Relaxed structures: InGeTe

In InGeTe, every Te atom was replaced by S or Se. Each began in the structure of InGeTe, and the atoms and the lattice relaxed within its symmetry.

InGeTe (R-3m), relaxed in LDA (VASP):
{"group": "R-3m", "cell": {"a": 4.16, "c": 35.872}, "sites": [["Ge", "6c", 0, 0, 0.3228], ["In", "6c", 0, 0, 0.2503], ["Te", "6c", 0, 0, 0.123]]}

InGeS (R-3m), relaxed in rVV10 (our DFT code):
{"group": "R-3m", "cell": {"a": 4.026, "c": 34.062}, "sites": [["Ge", "6c", 0, 0, 0.3206], ["In", "6c", 0, 0, 0.242], ["S", "6c", 0, 0, 0.1242]]}

InGeS (R-3m), relaxed in vdW-DF2 (VASP):
{"group": "R-3m", "cell": {"a": 4.132, "c": 35.014}, "sites": [["Ge", "6c", 0, 0, 0.3208], ["In", "6c", 0, 0, 0.2424], ["S", "6c", 0, 0, 0.1227]]}

InGeS (R-3m), relaxed in LDA (VASP):
{"group": "R-3m", "cell": {"a": 3.912, "c": 33.242}, "sites": [["Ge", "6c", 0, 0, 0.3204], ["In", "6c", 0, 0, 0.2423], ["S", "6c", 0, 0, 0.1244]]}
